Relaxed surfaces of TaNb7O20 (Immm)

Miller indices refer to the conventional cell with roughly a = 20.4 Å, b = 20.4 Å, c = 3.8 Å. A slab's termination, or an adsorbate's site, needn't be the most stable one. Unless it was free, the lattice is the bulk crystal's, which may come from another functional.

A (011) slab (42 Nb, 120 O and 6 Ta atoms), relaxed in r2SCAN with the first 60 atoms held:
168
Lattice="14.5836 0 0 0.2514 14.5814 0 0 0 26.1203" pbc="T T F"
O 11.763 1.381 11.19
O 7.627 5.589 11.19
O 5.72 7.529 11.19
O 1.583 11.737 11.19
Nb 8.1 7.961 11.562
O 1.325 1.302 11.73
O 11.82 5.581 11.745
O 5.784 11.722 11.745
O 9.842 7.704 11.76
O 7.873 9.708 11.76
Nb 11.957 7.888 12.064
Nb 8.093 11.819 12.064
O 5.544 1.182 12.274
O 1.278 5.523 12.274
O 13.842 7.696 12.289
O 11.825 9.636 12.275
O 9.839 11.657 12.275
O 7.933 13.707 12.289
Nb 7.837 0.997 12.554
Nb 1.132 7.818 12.554
Nb 11.978 11.773 12.574
O 9.595 1.108 12.802
O 7.628 3.123 12.803
O 5.472 5.379 12.812
O 3.254 7.573 12.803
O 1.273 9.574 12.802
O 13.849 11.605 12.8
O 11.842 13.647 12.8
Ta 11.69 0.958 13.06
Nb 7.855 4.86 13.06
Nb 4.995 7.77 13.06
Ta 1.16 11.672 13.06
O 13.585 1.025 13.32
O 11.577 3.056 13.319
O 9.596 5.058 13.317
O 7.378 7.252 13.309
O 5.223 9.508 13.317
O 3.256 11.523 13.319
O 1.259 13.565 13.32
Nb 0.873 0.858 13.547
Nb 11.719 4.812 13.566
Nb 5.013 11.634 13.566
O 3.011 0.974 13.845
O 1.025 2.994 13.845
O 13.592 4.935 13.831
O 11.572 7.108 13.846
O 7.306 11.448 13.846
O 5.169 13.505 13.831
Nb 4.757 0.811 14.056
Nb 0.893 4.742 14.056
O 7.066 0.908 14.375
O 4.978 2.923 14.361
O 3.008 4.926 14.361
O 1.03 7.05 14.375
O 11.526 11.329 14.391
Nb 4.75 4.669 14.558
O 11.267 0.893 14.93
O 7.131 5.101 14.93
O 5.223 7.042 14.93
O 1.087 11.25 14.93
O 11.457 8.838 7.43
O 8.583 6.549 7.522
O 6.319 8.33 7.485
O 1.971 12.108 7.484
O 8.554 10.2 7.558
Nb 8.121 8.409 7.763
O 1.777 1.579 7.941
O 12.22 6.036 8.006
O 14.501 8.186 7.957
O 10.468 12.069 8.044
O 6.561 12.056 8.127
Nb 12.633 7.845 8.24
O 8.495 14.139 8.204
Nb 8.46 12.2 8.298
O 6.257 1.58 8.588
O 1.662 6.087 8.623
O 10.077 1.625 8.702
O 8.135 3.613 8.658
O 3.653 8.011 8.715
O 13.953 11.856 8.654
Nb 8.197 1.433 8.805
Nb 12.177 12.446 8.848
O 12.236 14.284 8.779
Nb 1.63 8.173 8.861
Nb 8.287 5.368 9.096
O 1.629 9.949 9.11
Ta 1.358 12.079 9.103
O 6.113 5.998 9.159
Nb 5.387 8.156 9.246
O 13.862 1.622 9.312
O 11.904 3.521 9.347
Ta 12.021 1.568 9.416
Nb 1.273 1.28 9.544
O 3.707 12.084 9.501
O 1.304 13.963 9.522
O 7.924 8.051 9.572
O 9.979 5.522 9.663
O 5.561 9.888 9.652
Nb 12.17 5.266 9.82
Nb 5.419 12.09 9.775
O 3.504 1.34 9.978
O 1.49 3.445 9.961
O 13.987 5.321 10.089
O 12.16 7.658 10.079
O 8.258 11.911 10.068
O 5.744 13.942 10.094
Nb 5.232 1.285 10.224
Nb 1.456 5.182 10.227
O 11.87 11.943 10.537
O 7.858 1.32 10.591
O 5.531 3.384 10.554
O 3.546 5.434 10.571
O 1.411 7.617 10.624
Nb 5.327 5.163 10.749
Nb 7.523 7.467 15.371
O 11.439 5.014 15.497
O 9.304 7.196 15.55
O 4.992 11.311 15.529
O 0.98 0.688 15.583
O 7.319 9.247 15.567
Nb 11.394 7.448 15.893
Nb 7.618 11.346 15.896
O 0.691 4.973 16.041
O 13.447 7.309 16.031
O 7.357 13.27 16.026
O 4.592 0.72 16.052
O 9.347 11.291 16.142
O 11.361 9.185 16.159
Nb 7.431 0.54 16.346
Nb 0.68 7.364 16.301
O 7.289 2.743 16.469
O 4.927 4.579 16.549
O 2.871 7.109 16.457
O 9.143 0.546 16.619
Nb 11.578 11.35 16.577
O 11.797 13.249 16.598
Ta 0.829 11.062 16.705
O 0.946 9.11 16.773
O 13.572 11.008 16.809
Nb 7.463 4.475 16.874
Ta 11.492 0.552 17.017
O 11.221 2.682 17.01
O 6.738 6.633 16.961
Nb 4.563 7.263 17.024
Nb 0.673 0.185 17.272
Nb 11.22 4.458 17.26
Nb 4.653 11.198 17.315
O 0.866 12.928 17.341
O 9.197 4.62 17.405
O 2.773 11.006 17.418
O 13.481 0.775 17.467
O 11.188 6.544 17.497
O 4.715 9.017 17.462
O 6.593 11.05 17.532
Nb 4.39 0.431 17.822
Nb 0.217 4.786 17.881
O 4.607 13.073 17.916
O 6.289 0.574 17.993
O 2.382 0.562 18.076
O 0.63 6.594 18.114
O 12.932 4.444 18.163
O 11.073 11.052 18.179
Nb 4.729 4.222 18.357
O 10.879 0.523 18.636
O 4.296 2.431 18.562
O 6.532 4.3 18.636
O 4.267 6.082 18.598
O 1.393 3.793 18.69

A (121) slab (42 Nb, 120 O and 6 Ta atoms), relaxed in r2SCAN with the first 58 atoms held:
168
Lattice="14.5836 0 0 -0.7476 15.5263 0 0 0 25.4049" pbc="T T F"
Nb 7.837 0.713 10.93
Nb 4.762 4.785 10.962
O 9.595 0.665 11.197
O 1.008 2.851 11.189
O 7.055 5.032 11.189
O 4.972 9.57 11.18
O 11.073 11.595 11.249
Ta 11.69 0.872 11.412
Nb 7.352 9.24 11.645
O 13.585 0.869 11.681
O 4.917 3.033 11.67
O 11.274 5.279 11.689
O 0.53 11.779 11.748
O 6.88 14.236 11.684
O 9.094 9.538 11.775
Nb 0.873 1.087 11.86
Nb 11.209 9.432 12.115
O 3.011 1.046 12.178
O 0.836 5.486 12.194
O 4.724 12.048 12.236
O 10.83 14.424 12.168
Nb 4.757 1.254 12.343
O 7.125 7.593 12.258
O 13.094 9.673 12.287
Nb 7.107 12.611 12.352
Nb 0.384 9.618 12.573
O 8.849 12.481 12.649
O 7.066 1.237 12.676
O 5.036 5.634 12.729
O 11.077 7.786 12.74
O 0.278 14.611 12.665
O 2.506 9.917 12.756
Nb 10.971 12.78 12.832
Nb 7.345 5.617 13.062
Nb 4.247 9.787 13.053
O 12.844 12.724 13.118
O 4.23 14.805 13.147
O 11.267 1.386 13.211
O 9.091 5.825 13.227
O 0.525 7.974 13.237
O 6.63 10.35 13.169
Nb 0.146 12.965 13.29
Nb 11.23 5.785 13.545
O 2.261 12.86 13.63
O 0.828 1.592 13.716
O 7.186 3.839 13.735
O 13.101 6.002 13.724
O 4.475 8.162 13.721
O 10.825 10.619 13.656
Nb 4.003 13.157 13.76
Ta 0.412 6 13.993
O 5.048 1.839 14.215
O 11.095 4.021 14.216
O 2.508 6.207 14.208
O 0.282 10.803 14.155
O 6.383 12.828 14.225
Nb 7.341 2.087 14.442
Nb 4.266 6.159 14.475
O 11.008 15.364 6.717
O 2.076 0.57 7.179
O 7.681 9.506 7.309
O 7.4 3.309 7.616
Nb 5.677 2.939 7.656
O 5.496 1.173 7.839
O 5.721 7.756 7.768
O 11.542 9.86 7.843
O 7.294 12.4 7.771
O 13.588 14.811 8.05
O 9.72 7.783 8.096
Ta 11.718 14.658 8.128
Nb 7.888 7.816 8.156
O 0.914 10.194 8.299
O 11.245 12.776 8.269
O 13.647 8.09 8.404
O 7.588 5.89 8.452
Nb 0.885 15.062 8.479
Nb 11.77 8.026 8.632
Nb 7.509 10.958 8.638
O 1.543 4.123 8.7
O 2.941 8.321 8.766
O 5.341 10.346 8.836
O 0.915 13.022 8.811
O 2.976 14.823 8.802
O 11.673 6.176 8.973
O 5.259 3.917 9.106
Nb 0.948 8.314 9.077
Nb 4.746 14.991 9.121
Nb 4.766 8.27 9.198
O 9.354 10.957 9.161
Nb 11.29 11.174 9.175
O 6.7 15.451 9.251
Nb 7.916 4.308 9.546
O 5.024 13.162 9.488
O 9.678 4.375 9.596
O 13.272 11.337 9.576
Nb 0.566 11.45 9.638
O 0.972 6.618 9.708
O 7.3 8.622 9.748
O 11.064 15.514 9.654
Nb 11.754 4.494 10.134
O 13.58 4.541 10.073
O 2.832 11.33 10.059
O 1.401 0.355 10.16
O 7.606 2.521 10.175
O 4.929 6.684 10.151
O 11.441 8.964 10.193
Nb 4.588 11.46 10.231
Ta 0.981 4.608 10.291
O 11.611 2.644 10.539
O 0.756 9.307 10.644
O 5.449 0.39 10.734
O 6.954 11.361 10.701
O 3.018 4.804 10.785
O 9.084 2.067 14.62
O 6.653 6.481 14.671
O 4.401 11.037 14.704
O 10.599 13.091 14.761
O 0.492 4.228 14.866
Ta 11.121 2.264 15.114
O 4.496 4.351 15.23
O 10.702 6.516 15.245
Nb 6.767 10.937 15.174
O -0.087 13.433 15.212
O 7.174 0.188 15.254
O 13.106 2.33 15.332
Nb 0.349 2.378 15.271
O 8.523 11.068 15.346
O 11.13 0.253 15.697
O 4.055 13.775 15.657
O 2.425 2.496 15.809
O 0.291 6.883 15.751
Nb 10.789 10.947 15.767
O 12.667 11.061 15.828
Nb 4.187 2.563 15.859
O 6.331 9.236 15.916
O 4.655 6.947 16.154
Nb 0.065 11.223 16.23
O 2.001 11.441 16.244
Nb 6.588 14.127 16.206
O 6.844 2.955 16.299
Nb 6.609 7.407 16.284
Nb 10.407 14.084 16.328
O 0.429 0.696 16.432
O 8.378 7.574 16.603
O 10.44 9.376 16.594
O 6.014 12.052 16.569
O 8.414 14.077 16.639
O 10.56 2.749 16.704
Nb 3.846 11.44 16.767
Nb -0.416 14.372 16.773
Nb 10.47 7.336 16.925
O 4.514 0.981 16.953
O 12.291 14.308 17.001
O 0.11 9.622 17.136
O 10.441 12.203 17.106
Nb 3.467 14.581 17.248
Ta -0.363 7.74 17.277
O 1.635 14.615 17.309
O 12.35 7.587 17.355
O 6.607 5.699 17.566
O 4.061 9.997 17.634
O -0.187 12.538 17.562
O 5.634 14.642 17.637
Nb 6.425 3.932 17.749
O 4.702 3.562 17.789
O 3.674 12.892 18.096
O 10.027 6.302 18.226
O 0.347 7.034 18.688
